Relaxed structures: amorphous SiO2/HfO2 with an oxide layer of 75% Mg and 25% Sm

Each slab has the added oxide between SiO2 below and HfO2 above. Learned potentials melted, quenched and relaxed it. DFT then relaxed only its middle, for up to 12 steps.

A slab (Hf24Mg6O105Si24Sm2), relaxed in r2SCAN:
161
Lattice="10.5 0 0 0 10.5 0 0 0 28" pbc="T T F"
O 7.549 8.555 5.199
O 10.416 8.448 5.336
O 9.002 6.321 5.38
O 5.518 10.246 5.543
O 6.22 2.295 5.731
Si 8.935 7.883 5.74
O 3.552 1.296 5.841
O 8.865 1.651 5.924
O 2.024 6.709 5.993
O 2.268 9.375 5.952
O 0.997 1.225 6.069
O 0.493 4.634 6.139
Si 5.123 1.172 6.221
O 8.237 4.099 6.19
Si 1.264 8.144 6.239
Si 6.49 9.203 6.278
Si 7.66 2.62 6.443
Si 9.44 5.14 6.409
Si 2.34 0.419 6.475
Si 10.136 1.412 6.894
Si 1.809 5.321 6.859
O 5.609 8.139 7.133
O 3.163 4.462 7.161
O 8.773 8.165 7.349
O 7.305 10.165 7.326
O 9.89 0.076 7.772
O 0.75 8.021 7.789
O 5.156 1.197 7.859
O 10.246 2.674 7.922
O 9.471 5.821 7.886
O 7.465 2.416 8.047
O 2.434 0.303 8.085
Si 8.641 9.618 8.051
O 1.423 5.681 8.412
O 5.323 3.706 8.559
Si 4.047 4.688 8.553
O 4.529 6.225 8.565
Si 0.167 6.698 8.585
Si 5.025 7.752 8.609
Si 6.013 2.256 8.756
O 3.753 8.69 9.026
Si 2.816 9.975 9.454
Si 10.056 2.889 9.572
O 6.243 7.875 9.593
O 8.4 9.36 9.658
O 8.945 3.938 9.962
O 3.41 4.299 9.976
O 1.036 3.324 10.076
O 10.239 6.97 10.084
O 6.358 1.914 10.263
O 3.764 0.537 10.37
O 1.608 9.529 10.361
O 9.789 1.558 10.545
Mg 8.823 5.692 10.503
Si 7.237 8.635 10.573
Si 2.241 3.846 10.956
O 7.805 7.249 11.318
Mg 0.44 8.351 11.292
O 6.558 9.517 11.672
Si 3.711 1.202 11.827
Si 6.637 2.104 11.808
O 2.773 2.569 11.907
O 1.847 5.048 11.928
Si 9.534 1.592 12.144
O 7.913 1.216 12.352
O 6.99 3.597 12.364
O 5.229 1.559 12.455
O 8.805 5.526 12.691
O 1.574 7.607 12.65
O 9.623 3.111 12.783
O 3.887 6.686 12.88
Si 8.369 7.128 12.872
O 9.565 8.174 12.911
O 3.012 0.307 12.975
Si 2.347 6.213 12.971
O 0.056 0.791 13.096
Si 8.36 4.039 13.218
Mg 3.173 8.711 13.239
Sm 6.537 10.095 13.812
O 7.281 7.233 14.036
Hf 1.762 1.669 14.101
Mg 5.38 6.738 14.152
O 1.984 5.558 14.434
O 4.802 8.781 14.353
O 7.991 3.872 14.761
O 3.027 2.913 14.872
O 4.985 4.971 14.942
Sm 0.168 8.818 14.892
O 6.609 1.461 15.12
Mg 6.029 3.363 15.086
O 2.314 8.178 15.051
O 8.268 9.482 15.057
O 1.831 0.158 15.26
Hf 3.21 4.76 15.713
Mg 9.057 2.883 16.131
O 0.601 2.315 16.198
Hf 3.84 8.419 16.174
O 5.828 7.433 16.313
Hf 7.733 8.083 16.314
O 9.602 7.309 16.43
O 5.004 10.167 16.814
O 5.412 2.906 16.936
O 10.357 10.001 16.918
Hf 6.5 1.077 17.046
O 3.717 6.501 17.025
Hf 1.452 0.621 17.165
O 9.633 4.383 17.249
O 8.364 1.571 17.516
O 2.568 3.954 17.592
O 2.622 9.406 17.616
O 7.544 9.605 17.696
Hf 0.586 3.467 18.123
O 7.57 6.688 18.084
Hf 5.475 6.639 18.203
O 2.936 1.433 18.365
Hf 9.557 6.526 18.352
Hf 4.229 3.105 18.506
Hf 9.225 10.314 18.496
Hf 4.118 10.226 18.638
O 0.241 1.429 18.85
O 5.45 1.352 18.985
O 5.267 4.816 18.995
O 5.143 8.435 19.002
O 10.109 8.396 18.982
O 0.447 5.189 19.11
O 4.093 3.186 20.671
O 9.345 3.19 20.661
O 4.094 6.683 20.67
O 9.345 6.682 20.66
O 4.098 10.183 20.669
O 9.348 10.182 20.66
O 1.372 3.178 20.862
O 6.62 3.182 20.866
O 1.373 6.678 20.865
O 6.622 6.681 20.866
O 1.375 10.179 20.859
O 6.622 10.181 20.861
Hf 0.263 1.427 21.145
Hf 0.259 4.928 21.148
Hf 0.262 8.427 21.145
Hf 5.51 1.431 21.154
Hf 5.507 4.932 21.156
Hf 5.511 8.432 21.154
Hf 8.097 3.181 22.248
Hf 8.098 6.679 22.249
Hf 8.099 10.18 22.246
Hf 2.843 3.177 22.255
Hf 2.844 6.677 22.255
Hf 2.845 10.177 22.252
O 4.14 1.431 22.626
O 9.392 1.433 22.614
O 4.138 4.932 22.629
O 9.391 4.934 22.622
O 4.14 8.43 22.626
O 9.393 8.43 22.617
O 1.698 1.426 22.676
O 6.953 1.43 22.676
O 1.697 4.926 22.678
O 6.951 4.931 22.679
O 1.698 8.429 22.676
O 6.952 8.432 22.677

A slab (Hf24Mg6O105Si24Sm2), relaxed in r2SCAN:
161
Lattice="10.5 0 0 0 10.5 0 0 0 28" pbc="T T F"
O 5.884 4.93 5.073
O 6.747 2.186 5.159
O 7.482 9.965 5.225
O 4.007 6.961 5.357
O 6.456 7.503 5.371
O 4.28 2.982 5.522
O 2.395 1.121 5.641
O 2.08 8.963 5.565
Si 5.82 3.424 5.729
O 1.711 3.65 5.725
O 1.597 6.34 5.695
Si 5.43 6.338 5.8
Si 7.099 0.85 6.026
Si 2.645 7.499 6.047
Si 7.484 8.54 6.037
O 9.919 5.189 6.144
O 8.898 7.745 6.084
Si 2.865 2.581 6.162
Si 1.023 4.974 6.336
Si 1.762 10.338 6.396
O 0.201 0.15 6.725
O 5.765 0.5 6.925
O 8.332 1.097 7.045
Si 9.241 6.435 6.974
O 6.34 3.605 7.27
O 5.428 6.012 7.416
O 7.07 8.876 7.585
O 7.943 5.783 7.665
O 2.886 7.628 7.651
O 3.097 2.569 7.761
O 2.472 10.2 7.839
Si 9.657 0.679 7.856
O 1.308 4.886 7.938
Si 6.574 5.019 8.052
O 10.321 6.966 8.095
Si 6.027 9.979 8.176
O 10.076 2.051 8.65
Si 3.154 8.936 8.573
O 4.735 9.194 8.704
O 9.357 9.988 8.9
Si 0.776 5.976 9.042
Si 3.451 2.539 9.282
O 6.855 0.122 9.422
O 6.227 4.792 9.595
O 1.969 6.65 9.834
O 4.156 1.271 9.92
O 2.547 9.062 10.033
O 3.2 3.775 10.132
Si 8.278 10.2 10.133
Si 9.482 2.353 10.172
O 8.212 3.359 10.156
O 10.328 5.494 10.353
Si 6.814 3.876 10.8
O 8.894 1.023 10.885
Si 2.105 7.827 10.983
O 0.164 3.007 11.051
O 8.269 8.968 11.127
O 5.826 2.676 11.286
Mg 9.485 7.476 11.269
Si 4.831 1.346 11.487
Si 0.407 4.503 11.637
O 0.711 8.133 11.696
O 5.487 0.02 11.974
O 3.235 7.556 12.044
Mg 3.451 3.814 12.069
O 1.847 4.846 12.145
O 7.143 4.856 12.054
O 4.609 5.253 12.427
O 3.575 1.862 12.476
O 6.155 7.455 12.607
Si 6 5.889 12.846
Mg 4.453 8.921 12.767
O 9.936 4.744 12.937
O 9.125 7.127 13.134
O 2.711 9.961 13.268
Mg 2.987 6.131 13.364
Sm 7.767 8.94 13.588
Mg 1.216 8.696 13.709
Si 2.702 0.983 13.786
Si 10.11 6.126 13.909
O 1.215 1.54 14.042
O 1.103 6.613 14.189
Sm 7.998 3.835 14.299
O 6.372 5.527 14.4
O 5.495 9.37 14.365
O 10.113 9.598 14.451
O 6.08 2.706 14.692
O 3.408 4.735 14.815
O 3.468 7.501 14.84
O 7.657 0.008 15.143
O 3.679 1.208 15.072
Hf 5.699 0.732 15.339
O 9.358 5.635 15.254
Hf 10.272 0.829 15.455
O 9.086 2.48 15.577
Hf 5.12 4.339 15.756
Hf 5.108 8.03 15.869
O 7.164 7.785 15.991
Hf 2.54 6.072 16.254
O 7.322 4.449 16.681
O 1.199 1.093 16.781
O 4.552 6.178 16.79
Hf 8.371 6.263 16.848
O 1.373 7.492 16.895
O 5.377 9.694 16.893
O 6.689 1.217 17.038
O 1.787 4.323 17.046
O 4.529 3.115 17.086
Hf 7.755 9.627 17.198
O 9.228 0.454 17.36
Hf 2.731 2.237 17.379
Hf 8.106 2.639 17.549
O 9.038 8.09 17.716
O 9.543 5.595 18.212
O 3.73 0.869 18.309
O 9.74 2.802 18.536
Hf 0.439 7.821 18.625
Mg 0.297 0.886 18.75
Hf 0.585 4.345 18.73
Hf 5.605 0.85 18.763
O 6.932 9.797 19.022
O 6.873 2.461 19.139
O 1.753 2.623 19.107
O 1.147 9.552 19.079
O 1.509 6.125 19.194
O 0.347 0.849 20.809
O 5.598 0.846 20.811
O 0.343 4.336 20.819
O 5.594 4.336 20.813
O 0.345 7.835 20.809
O 5.596 7.836 20.807
O 2.871 0.839 21
O 8.121 0.843 21.007
O 2.868 4.335 21.013
O 8.119 4.339 21.016
O 2.867 7.833 20.997
O 8.118 7.841 21.004
Hf 1.751 2.586 21.299
Hf 7.003 2.59 21.301
Hf 1.751 6.083 21.298
Hf 7.003 6.089 21.296
Hf 1.756 9.587 21.286
Hf 7.006 9.591 21.294
Hf 4.337 0.836 22.39
Hf 9.591 0.84 22.394
Hf 4.339 4.334 22.396
Hf 9.587 4.338 22.402
Hf 4.336 7.834 22.386
Hf 9.587 7.839 22.391
O 0.379 2.586 22.773
O 3.188 2.582 22.825
O 5.627 2.588 22.77
O 8.439 2.589 22.83
O 0.378 6.091 22.77
O 3.189 6.089 22.822
O 5.627 6.088 22.762
O 8.438 6.094 22.824
O 0.379 9.591 22.753
O 3.188 9.584 22.811
O 5.627 9.587 22.758
O 8.44 9.59 22.822

A slab (Hf24Mg6O105Si24Sm2), relaxed in r2SCAN:
161
Lattice="10.5 0 0 0 10.5 0 0 0 29" pbc="T T F"
O 0.84 8.941 5.482
O 9.098 7.178 5.724
O 3.725 9.862 5.745
O 5.346 7.885 5.801
O 6.382 10.398 5.936
O 1.665 0.791 6.049
O 8.989 4.465 5.987
O 8.192 1.866 6.142
O 2.261 3.598 6.213
O 4.191 5.452 6.177
O 6.791 5.821 6.202
Si 2.143 9.735 6.186
Si 9.937 8.491 6.261
Si 5.168 9.394 6.369
O 8.937 9.77 6.351
Si 8.383 5.905 6.471
Si 7.77 0.373 6.65
Si 5.375 6.476 6.6
Si 1.586 2.216 6.811
Si 9.028 3.075 6.838
O 0.037 2.566 7.017
Si 2.922 4.879 7.005
O 1.899 6.135 7.244
O 2.336 8.826 7.547
O 10.449 7.977 7.716
Si 1.474 7.513 8.024
O 5.347 9.317 7.997
O 8.534 5.994 8.096
O 7.542 0.557 8.245
O 2.355 1.893 8.197
O 5.153 6.781 8.197
O 8.458 3.424 8.336
O 3.437 4.273 8.436
Si 5.214 8.133 9.112
Si 8.52 4.809 9.207
Si 2.932 2.97 9.251
O 1.35 7.135 9.637
O 4.23 2.138 9.729
O 10.092 4.872 9.714
Si 7.93 0.603 9.909
O 3.875 8.242 9.956
O 6.475 8.094 10.104
O 7.364 4.797 10.289
Si 0.157 6.215 10.384
O 8.62 9.696 10.405
O 6.5 0.999 10.54
O 2.13 3.566 10.496
O 9.327 7.101 10.465
O 8.938 1.652 10.78
Si 5.186 1.837 10.968
Mg 2.42 8.156 11.095
Si 9.013 8.428 11.368
O 5.535 3.339 11.551
Si 6.388 4.723 11.582
O 1.012 5.765 11.721
O 5.658 6.182 11.718
Si 6.225 7.731 11.671
O 0.096 3.352 11.912
Si 1.508 4.115 11.894
O 4.398 0.844 11.971
Si 9.72 2.034 12.179
O 10.408 8.479 12.197
O 7.721 7.991 12.284
O 5.162 8.716 12.363
O 2.598 9.419 12.575
Si 4.137 9.933 12.746
O 7.247 4.653 12.908
O 0.045 0.95 13.017
O 2.437 4.028 13.152
O 8.834 2.673 13.476
Mg 0.728 9.705 13.5
Mg 0.182 6.786 13.84
Si 8.329 4.181 13.971
O 9.35 5.397 14.227
O 4.469 10.263 14.271
O 7.228 9.988 14.754
O 10.331 8.446 14.902
Mg 10.258 2.145 14.973
O 1.734 6.544 15.021
Sm 2.691 4.596 15.339
Si 5.689 9.913 15.284
O 7.685 3.867 15.414
O 0.721 3.63 15.795
O 10.149 0.479 15.895
Mg 6.272 2.58 15.926
Hf 8.784 9.285 15.878
O 5.352 8.53 16.033
Mg 8.471 5.683 16.13
O 7.889 7.535 16.216
O 5.594 0.745 16.26
O 4.86 3.862 16.394
Sm 1.031 7.5 16.968
O 9.908 5.744 17.494
O 2.099 5.401 17.555
Hf 6.253 7.645 17.624
O 2.003 9.629 17.58
O 9.642 2.364 17.66
O 7.235 5.681 17.736
O 9.927 9.135 17.651
O 7.41 9.538 17.725
Hf 0.392 0.564 17.818
O 1.751 2.22 17.776
Hf 0.443 3.972 17.839
O 6.764 2.402 17.895
Hf 5.749 4.332 18.138
Hf 5.911 0.386 18.252
O 4.775 6.237 18.266
O 4.947 9.053 18.613
O 4.194 0.897 19.085
Hf 3.076 9.491 19.227
Hf 8.373 2.374 19.276
O 4.219 3.904 19.342
Hf 3.087 5.708 19.265
Hf 8.624 5.86 19.326
O 9.567 0.547 19.383
Hf 2.883 2.345 19.382
Hf 8.703 9.151 19.371
O 9.58 4.072 19.479
O 2.306 7.583 19.51
O 7.164 7.605 19.602
O 9.738 7.477 19.657
O 1.755 0.562 19.814
O 7.071 0.645 19.843
O 1.706 4.107 19.754
O 7.052 4.11 19.813
O 2.974 2.334 21.441
O 8.222 2.345 21.432
O 2.976 5.84 21.439
O 8.226 5.831 21.432
O 2.972 9.336 21.44
O 8.22 9.333 21.431
O 0.448 2.339 21.627
O 5.696 2.338 21.627
O 0.451 5.839 21.631
O 5.699 5.837 21.625
O 0.446 9.338 21.626
O 5.695 9.338 21.628
Hf 1.565 0.588 21.922
Hf 6.812 0.588 21.915
Hf 1.568 4.088 21.923
Hf 6.819 4.088 21.918
Hf 1.567 7.589 21.924
Hf 6.814 7.588 21.914
Hf 4.234 2.336 23.023
Hf 9.48 2.337 23.016
Hf 4.236 5.836 23.02
Hf 9.48 5.835 23.018
Hf 4.23 9.336 23.023
Hf 9.479 9.336 23.015
O 0.129 0.587 23.444
O 2.939 0.586 23.394
O 5.382 0.588 23.447
O 8.189 0.589 23.38
O 0.133 4.086 23.446
O 2.944 4.089 23.392
O 5.386 4.087 23.445
O 8.192 4.09 23.393
O 0.131 7.589 23.448
O 2.942 7.589 23.396
O 5.384 7.586 23.444
O 8.19 7.585 23.384

A slab (Hf24Mg6O105Si24Sm2), relaxed in r2SCAN:
161
Lattice="10.5 0 0 0 10.5 0 0 0 28" pbc="T T F"
O 9.739 0.756 5.021
O 1.187 9.284 5.151
O 9.006 8.667 5.349
O 8.738 3.546 5.448
O 8.251 6.157 5.432
Si 10.173 9.781 5.607
O 2.245 6.961 5.808
O 3.973 8.956 5.75
O 6.047 0.08 5.866
Si 9.345 2.083 5.932
O 5.645 2.652 5.957
O 3.972 4.904 5.957
O 6.487 8.022 6.019
Si 2.411 8.58 6.022
Si 8.047 7.609 6.146
Si 8.325 4.835 6.369
Si 5.438 9.182 6.425
O 3.032 2.526 6.475
O 0.265 2.458 6.598
Si 4.377 3.445 6.589
Si 6.451 1.424 6.67
Si 2.793 5.747 6.736
O 8.058 1.578 6.792
Si 1.647 2.975 7.23
O 1.712 4.614 7.208
O 6.914 4.845 7.216
O 10.213 9.863 7.228
O 9.506 5.06 7.482
O 2.159 9.079 7.558
O 8.411 7.379 7.755
O 3.34 6.514 8.049
O 4.755 3.789 8.149
O 5.422 9.258 8.068
O 5.941 1.275 8.202
O 0.404 7.352 8.152
Si 0.667 8.96 8.172
Si 9.608 6.411 8.38
Si 6.05 4.673 8.597
O 1.731 2.239 8.659
Si 5.613 10.493 9.101
O 5.584 6.101 9.185
Mg 3.053 9.384 9.442
O 7.107 3.936 9.503
Si 4.03 6.435 9.553
O 1.053 9.469 9.653
O 4.228 0.295 9.845
O 9.544 5.979 9.934
O 6.762 10.052 10.09
Si 1.494 2.545 10.3
O 3.731 7.856 10.323
O 0.363 3.726 10.424
O 9.263 10.061 10.537
O 8.008 1.81 10.615
O 3.601 5.492 10.774
O 0.88 1.165 10.927
Si 7.274 3.21 10.937
Si 7.888 0.262 11.024
Si 0.298 10.171 11.013
O 2.859 2.857 11.056
Si 9.814 4.792 11.054
Mg 4.305 1.62 11.263
O 5.786 2.99 11.499
O 8.449 4.141 11.613
Mg 4.184 4.123 12.209
O 0.064 5.583 12.303
O 0.559 9.245 12.254
Hf 3.727 7.013 12.397
O 7.468 0.004 12.515
O 5.462 8.107 12.635
O 7.845 6.823 12.73
O 4.216 0.562 12.839
O 5.245 5.751 13.03
O 2.636 5.265 13.196
Mg 5.752 9.912 13.177
Si 6.381 6.904 13.327
Sm 9.736 7.77 13.367
Si 1.051 5.184 13.582
O 9.302 1.879 13.942
O 4.355 3.022 13.861
O 2.897 7.943 13.881
Si 4.519 1.438 14.198
O 0.782 3.764 14.259
Mg 7.933 0.604 14.407
O 0.787 6.422 14.639
O 8.331 9.117 14.562
O 5.924 0.775 14.665
O 6.441 7.296 14.942
O 3.315 1.286 15.314
Sm 2.942 3.875 15.447
Hf 9.914 2.514 15.578
O 8.971 6.895 15.6
Si 7.781 7.999 15.576
Hf 2.348 7.602 15.741
O 8.627 0.935 16.278
O 3.296 6.02 16.323
O 8.657 3.898 16.518
O 3.686 8.871 16.606
O 1.21 9.387 16.622
O 0.993 1.746 16.675
O 0.826 4.261 16.821
Hf 2.575 0.475 16.944
Hf 9.83 5.63 16.978
O 7.574 8.662 17.045
O 4.408 3.565 17.087
O 0.72 6.992 17.613
O 4.527 0.534 17.773
Mg 4.3 5.403 18.024
O 8.124 6.039 18.044
Hf 8.149 0.538 18.078
O 6.724 1.959 18.332
Hf 7.928 3.667 18.448
O 5.386 7.191 18.372
Hf 0.742 8.725 18.449
Hf 4.514 9.099 18.375
Hf 1.035 3.142 18.493
O 2.616 1.823 18.581
O 9.379 2.034 18.586
Hf 4.669 2.438 18.598
Hf 7.255 7.629 18.725
O 9.522 9.614 18.931
O 6.045 4.383 19.024
O 2.611 4.456 19.03
O 9.811 4.521 18.979
O 2.562 9.539 18.953
O 6.402 9.659 19.03
O 0.87 3.196 20.632
O 4.395 3.197 20.634
O 7.883 3.195 20.637
O 0.885 8.447 20.63
O 4.405 8.449 20.627
O 7.895 8.446 20.632
O 0.886 0.475 20.823
O 4.391 0.476 20.821
O 7.889 0.476 20.83
O 0.887 5.722 20.83
O 4.393 5.724 20.831
O 7.889 5.725 20.836
Hf 2.638 4.616 21.114
Hf 6.141 4.611 21.123
Hf 9.635 4.61 21.121
Hf 2.639 9.866 21.107
Hf 6.141 9.861 21.111
Hf 9.637 9.861 21.113
Hf 0.882 1.948 22.215
Hf 4.387 1.947 22.216
Hf 7.885 1.948 22.223
Hf 0.891 7.2 22.216
Hf 4.396 7.202 22.215
Hf 7.893 7.201 22.222
O 2.636 0.807 22.633
O 6.133 0.801 22.638
O 9.638 0.802 22.64
O 2.63 3.246 22.582
O 6.135 3.244 22.6
O 9.629 3.245 22.598
O 2.642 6.06 22.639
O 6.14 6.056 22.647
O 9.644 6.054 22.644
O 2.646 8.5 22.579
O 6.146 8.498 22.59
O 9.642 8.497 22.593

A slab (Hf24Mg6O105Si24Sm2), relaxed in r2SCAN:
161
Lattice="10.5 0 0 0 10.5 0 0 0 28" pbc="T T F"
O 0.157 7.94 5.123
O 8.508 2.124 5.155
O 2.84 7.321 5.205
O 8 7.351 5.166
O 0.565 1.267 5.31
O 2.162 9.77 5.319
O 5.884 2.443 5.395
O 5.411 6.386 5.37
O 3.276 1.653 5.526
O 7.429 4.682 5.523
O 9.048 9.944 5.521
Si 1.643 8.293 5.702
Si 9.534 1 5.788
Si 7.337 3.072 5.829
Si 6.974 6.236 5.842
Si 9.2 8.319 5.772
Si 1.981 0.748 5.935
Si 3.934 6.487 6.064
Si 4.66 1.943 6.345
O 3.195 5.057 6.29
O 4.979 0.571 7.16
O 1.437 8.235 7.299
O 9.583 1.3 7.392
O 7.467 2.858 7.437
O 4.41 3.12 7.434
O 7.012 6.582 7.443
O 9.196 7.953 7.375
O 4.149 7.168 7.506
O 1.915 0.639 7.58
Si 3.121 4.091 7.577
O 1.792 3.168 7.71
O 7.395 0.229 8.007
Si 8.22 1.629 8.195
Si 5.835 0.018 8.413
Si 8.152 7.243 8.403
Si 1.863 1.843 8.672
O 5.559 8.933 8.652
Si 4.203 8.098 8.793
Si 1.492 8.33 8.895
O 3.282 4.9 8.971
O 2.949 9.061 9.13
O 8.787 6.06 9.323
O 0.152 9.022 9.475
O 3.168 1.882 9.626
O 1.726 6.878 9.578
O 7.916 8.384 9.575
O 0.598 1.781 9.68
O 5.634 0.684 9.845
O 8.313 1.973 9.752
Si 3.007 5.989 10.13
O 4.374 7.052 10.061
Si 9.335 8.855 10.402
Mg 6.179 7.762 10.94
Si 8.817 6.092 10.985
O 8.88 10.223 11.06
Si 8.415 1.265 11.206
Si 3.515 2.271 11.196
Si 0.734 1.651 11.304
O 9.545 7.582 11.381
Si 5.642 0.383 11.466
O 4.467 3.47 11.522
O 7.264 6.233 11.504
O 2.718 5.551 11.6
O 1.093 0.169 11.719
O 9.718 5.027 11.708
O 1.975 2.583 11.814
O 4.172 0.927 11.91
O 9.707 2.052 11.902
O 5.804 9.351 11.872
O 6.978 1.279 11.953
Sm 0.842 6.194 12.948
O 1.967 8.035 12.922
Mg 3.639 4.43 12.984
Mg 6.849 5.334 13.195
Hf 1.794 9.835 13.407
Mg 9.416 3.076 13.742
O 5.056 5.276 13.959
O 8.313 4.597 14.208
O 2.111 4.802 14.199
O 8.836 1.492 14.598
O 3.345 10.106 14.554
O 3.315 2.531 14.703
O 10.095 6.939 14.687
O 0.357 10.036 14.671
O 0.607 2.755 14.763
O 6.758 6.866 14.807
Mg 4.794 8.851 14.841
Si 2.037 3.468 15.115
Si 5.404 6.053 15.348
Hf 8.587 6.091 15.555
O 5.492 10.358 15.712
O 4.279 7.171 15.812
Mg 10.303 8.569 15.892
Hf 3.801 1.036 16.028
Hf 10.373 1.148 15.964
Sm 7.254 1.099 16.076
O 5.871 5.088 16.541
O 1.832 0.866 16.63
O 9.07 10.16 16.579
O 2.144 3.726 16.699
O 8.765 7.661 16.867
O 1.591 8.677 16.922
O 5.341 2.19 16.993
O 9.035 2.332 17.123
O 9.246 5.172 17.234
Hf 2.878 7.229 17.542
O 1.348 6.089 18.041
O 3.769 0.406 18.139
O 7.106 0.482 18.4
O 3.849 5.647 18.424
Hf 1.87 10.06 18.379
Hf 8.864 3.693 18.457
Hf 5.568 4.63 18.503
O 0.116 0.481 18.611
Hf 2.085 4.356 18.552
Hf 8.871 9.964 18.592
Hf 8.836 6.909 18.663
Hf 5.376 1.349 18.818
O 7.307 5.559 18.847
O 3.263 8.446 18.989
O 6.914 3.042 19.075
O 3.923 3.155 19.109
O 0.251 3.487 19.094
O 7.548 8.364 19.103
O 10.319 8.369 19.085
O 1.92 4.57 20.722
O 5.417 4.576 20.719
O 8.919 4.571 20.717
O 1.921 9.818 20.721
O 5.418 9.825 20.717
O 8.915 9.821 20.718
O 1.918 2.041 20.913
O 5.417 2.049 20.912
O 8.919 2.044 20.914
O 1.918 7.291 20.915
O 5.418 7.298 20.918
O 8.918 7.293 20.908
Hf 0.169 3.158 21.203
Hf 3.667 3.161 21.203
Hf 7.168 3.162 21.2
Hf 0.169 8.407 21.2
Hf 3.666 8.41 21.205
Hf 7.169 8.412 21.201
Hf 1.917 0.571 22.305
Hf 5.417 0.575 22.302
Hf 8.916 0.573 22.303
Hf 1.917 5.821 22.307
Hf 5.417 5.825 22.306
Hf 8.917 5.824 22.3
O 0.168 1.719 22.732
O 3.667 1.721 22.729
O 7.167 1.722 22.727
O 0.168 4.528 22.674
O 3.669 4.529 22.678
O 7.168 4.53 22.674
O 0.165 6.97 22.729
O 3.666 6.971 22.733
O 7.171 6.972 22.728
O 0.166 9.777 22.672
O 3.669 9.779 22.678
O 7.168 9.78 22.676

A slab (Hf24Mg6O105Si24Sm2), relaxed in r2SCAN:
161
Lattice="10.5 0 0 0 10.5 0 0 0 29" pbc="T T F"
O 2.934 7.616 5.364
O 2.021 5.082 5.518
O 2.283 10.496 5.733
O 10.009 3.853 5.883
O 4.697 5.555 5.923
Si 3.159 6.142 6.048
O 1.854 2.555 6.138
O 7.084 4.106 6.139
Si 2.674 8.983 6.246
Si 1.091 3.98 6.316
O 6.705 0.15 6.497
Si 2.622 1.268 6.716
O 4.266 1.364 6.704
Si 8.585 3.684 6.73
O 9.384 10.019 6.693
Si 6.032 5.204 6.813
O 4.204 9.258 6.824
Si 5.177 0.056 7.103
O 8.49 2.088 7.073
O 6.965 6.523 7.066
O 1.292 8.655 7.078
Si 8.154 0.487 7.224
O 9.471 7.399 7.296
Si 10.236 8.835 7.489
O 2.877 6.383 7.636
O 1.141 4.42 7.883
O 8.774 4.814 7.91
Si 8.352 6.4 7.929
O 2.164 1.002 8.276
O 5.543 4.683 8.286
Si 2.068 5.465 8.699
O 5.476 10.496 8.666
O 8.065 0.122 8.802
O 10.206 9.215 9.07
Si 3.742 0.546 9.206
O 3.231 4.709 9.535
O 8.079 6.692 9.469
Si 4.806 5.096 9.716
O 1.245 6.394 9.713
Si 8.987 9.928 9.908
O 4.265 1.837 9.996
O 3.264 9.813 10.093
O 7.058 2.172 10.163
O 5.096 6.44 10.512
Si 5.562 2.333 10.845
O 9.716 3.183 10.755
O 5.358 3.968 10.828
O 8.191 8.849 10.813
O 9.234 0.665 10.913
Si 8.464 2.096 10.945
Si 8.392 7.23 10.951
Si 0.958 6.959 11.198
O 1.37 8.511 11.344
O 9.873 6.88 11.409
Si 2.702 9.392 11.563
Mg 5.673 7.962 11.729
O 7.329 6.732 12.019
O 5.636 1.83 12.336
O 3.786 8.479 12.315
O 2.38 0.257 12.376
Si 9.834 3.221 12.414
O 1.632 6.052 12.374
O 8.271 2.645 12.521
Sm 6.082 5.024 12.791
O 0.305 2.059 12.986
O 10.056 4.623 13.108
O 6.154 9.177 13.267
Si 2.867 1.005 13.744
O 3.369 2.517 13.741
Si 0.813 5.522 13.689
O 5.217 6.644 14.058
O 4.16 0.188 14.281
Hf 4.455 8.632 14.335
Si 0.103 1.26 14.392
Hf 5.577 1.814 14.412
O 0.084 6.799 14.37
O 6.041 3.732 14.519
O 9.789 10.409 14.551
O 1.629 4.635 14.736
O 1.636 0.796 14.843
Sm 7.727 9.4 14.775
O 7.298 1.213 15.144
O 8.025 7.069 15.194
Mg 3.302 3.68 15.334
O 10.046 2.352 15.451
Si 9.587 6.872 15.666
O 2.962 8.683 15.748
O 5.687 8.521 15.932
Hf 6.036 6.504 15.999
O 4.42 5.101 16.135
O 4.571 2.202 16.236
Mg 1.159 9.59 16.211
Mg 0.534 3.954 16.261
O 10.022 8.242 16.442
O 9.838 5.544 16.556
Mg 5.942 3.542 16.742
Hf 8.675 1.453 16.778
O 7.11 5.075 16.799
O 7.829 10.102 17.006
O 2.236 3.736 17.426
O 7.56 2.761 17.667
O 2.295 6.908 17.73
O 10.129 0.258 17.768
Hf 3.639 8.661 17.76
O 10.064 3.255 17.852
O 5.022 6.87 17.886
O 2.264 10.126 17.918
Hf 3.631 5.288 17.969
Mg 3.827 2.022 18.139
Hf 8.575 4.663 18.073
O 7.864 7.151 18.179
Hf 8.891 8.91 18.152
O 4.953 3.83 18.565
O 5.29 9.359 18.824
O 0.164 8.617 19.229
Hf 0.983 3.457 19.307
Hf 0.846 0.164 19.447
Hf 1.211 6.924 19.43
Hf 6.267 7.541 19.437
O 2.277 1.815 19.5
O 10.309 5.316 19.533
O 2.47 5.108 19.655
O 3.043 8.199 19.731
O 4.829 1.563 19.838
O 7.711 9.261 19.781
O 7.724 4.554 19.862
O 10.286 1.821 20.037
Hf 5.919 3.636 20.365
Hf 6.04 0.048 20.523
O 5.153 5.79 20.509
O 7.09 1.997 20.752
O 7.577 6.961 20.984
O 5.545 8.444 21.209
O 2.018 10.252 21.207
O 1.653 3.608 21.332
O 1.872 6.868 21.347
O 10.029 10.227 21.331
Hf 3.23 1.616 21.469
Hf 8.835 1.473 21.621
O 4.278 3.434 21.622
Hf 3.172 5.229 21.646
Hf 8.868 5.296 21.587
O 9.915 7.086 21.585
Hf 3.461 8.652 21.656
O 9.524 3.392 21.826
O 4.457 0.076 21.894
Hf 8.531 8.595 21.992
O 7.528 10.389 21.99
O 6.959 4.808 22.366
Hf 6.086 6.672 22.445
O 4.091 6.819 22.707
Hf 0.837 10.325 22.92
Hf 0.661 3.44 23.026
Hf 0.775 6.978 23.046
O 2.049 1.657 23.132
O 10.045 1.475 23.314
O 2.13 8.704 23.286
O 2.041 5.083 23.355
O 10.065 5.266 23.367
O 7.361 7.799 23.397
O 10.103 8.736 23.471
